Relaxed structures: Hf2Co6B

Biaxial strain was applied to Hf2Co6B in the (001) plane. Positive strain is tensile. Indices refer to the conventional cell of the ordered crystal (Fm-3m). The atoms and the rest of the lattice relaxed, so that the only stress is the imposed one.

Hf2Co6B (Fm-3m), spin-polarized, relaxed in WC (GPAW):
{"group": "Fm-3m", "cell": {"a": 7.468}, "sites": [["B", "4a", 0, 0, 0], ["Co", "24e", 0, 0, 0.261], ["Hf", "8c", 0.25, 0.25, 0.25]]}

Hf2Co6B (Fm-3m), -1.5% biaxial strain in the (001) plane, spin-polarized, relaxed in PBEsol (VASP):
{"group": "I4/mmm", "cell": {"a": 5.173, "c": 7.531}, "sites": [["B", "2a", 0, 0, 0], ["Co", "4e", 0, 0, 0.2589], ["Co", "8h", 0.2374, 0.2374, 0.5], ["Hf", "4d", 0, 0.5, 0.25]]}

Hf2Co6B (Fm-3m), -0.75% biaxial strain in the (001) plane, spin-polarized, relaxed in PBEsol (VASP):
{"group": "I4/mmm", "cell": {"a": 5.212, "c": 7.479}, "sites": [["B", "2a", 0, 0, 0], ["Co", "4e", 0, 0, 0.26], ["Co", "8h", 0.2381, 0.2381, 0.5], ["Hf", "4d", 0, 0.5, 0.25]]}

Hf2Co6B (Fm-3m), +0.75% biaxial strain in the (001) plane, spin-polarized, relaxed in PBEsol (VASP):
{"group": "I4/mmm", "cell": {"a": 5.291, "c": 7.374}, "sites": [["B", "2a", 0, 0, 0], ["Co", "4e", 0, 0, 0.2624], ["Co", "8h", 0.2396, 0.2396, 0.5], ["Hf", "4d", 0, 0.5, 0.25]]}

Hf2Co6B (Fm-3m), +1.5% biaxial strain in the (001) plane, spin-polarized, relaxed in PBEsol (VASP):
{"group": "I4/mmm", "cell": {"a": 5.33, "c": 7.321}, "sites": [["B", "2a", 0, 0, 0], ["Co", "4e", 0, 0, 0.2638], ["Co", "8h", 0.2403, 0.2403, 0.5], ["Hf", "4d", 0, 0.5, 0.25]]}

Hf2Co6B (Fm-3m), +1.5% biaxial strain in the (001) plane, spin-polarized, relaxed in WC (GPAW):
{"group": "I4/mmm", "cell": {"a": 5.36, "c": 7.358}, "sites": [["B", "2a", 0, 0, 0], ["Co", "4e", 0, 0, 0.2637], ["Co", "8h", 0.2405, 0.2405, 0.5], ["Hf", "4d", 0, 0.5, 0.25]]}

Hf2Co6B (Fm-3m), +1.5% biaxial strain in the (001) plane, other dimensions held, spin-polarized, relaxed in PBEsol (VASP):
{"group": "I4/mmm", "cell": {"a": 5.33, "c": 7.427}, "sites": [["B", "2a", 0, 0, 0], ["Co", "4e", 0, 0, 0.2622], ["Co", "8h", 0.2398, 0.2398, 0.5], ["Hf", "4d", 0, 0.5, 0.25]]}
